Cubic Zn4GeBr4 from first principles

Zn4GeBr4 was built from Ca4SiBr4 (P-43m; itself a randomly generated crystal) by replacing Si by Ge, then replacing Ca by Zn.

How was it computed?
We optimised the atoms and lattice with plane-wave PBEsol in VASP, keeping the symmetry. We then ran the hybrid PBE0 (VASP) on the result. For comparison we relaxed it with the machine-learned potential PET-OMat-S.

Computing times, on virtual CPUs of a shared server
Method | k-points | One run
PBEsol (VASP) | 4×4×4 | 95 s on 1 CPU
PBE0 (VASP) | 2×2×2 | 3.4 min on 2 CPUs
PET-OMat-S | n/a | under 1 s on 1 CPU
One run is the wall time to compute the 9-atom cell from scratch, at fixed geometry with those k-points, plus any analysis of its bands, orbitals and charges, which differs between methods.

A machine-learned potential finds that this structure, once disturbed, distorts and gains at least 249 meV per atom. The formation energy's elemental references include the Br2 molecule.

Where are the atoms?
data_Zn4GeBr4
_symmetry_space_group_name_H-M 'P-43m'
_symmetry_Int_Tables_number 215
_cell_length_a 6.194
_cell_length_b 6.194
_cell_length_c 6.194
_cell_angle_alpha 90
_cell_angle_beta 90
_cell_angle_gamma 90
loop_
_atom_site_label
_atom_site_fract_x
_atom_site_fract_y
_atom_site_fract_z
Ge1 0.5 0.5 0.5
Zn1 0.2657 0.2657 0.7343
Br1 0 0 0
Br2 0 0 0.5

Zn has 4 Br at 2.74 to 2.85 and 1 Ge at 2.51 Å.

What does the calculation predict?
Property | Method and value
Band gap (eV) | PBEsol gives 0.00, PBE0 gives 1.78
Formation energy (eV/atom) | PBEsol gives −0.248, PET-OMat-S gives −0.315
Volume per atom (Å³) | PBEsol gives 26.41, PET-OMat-S gives 28.22
Highest TO phonon at Γ (cm⁻¹) | PBEsol gives 209, PET-OMat-S gives 198

It has no band gap in PBEsol.

What is known of its stability?
At 0 K, PBEsol finds it unstable, with imaginary vibration at the zone centre (down to 132i cm⁻¹).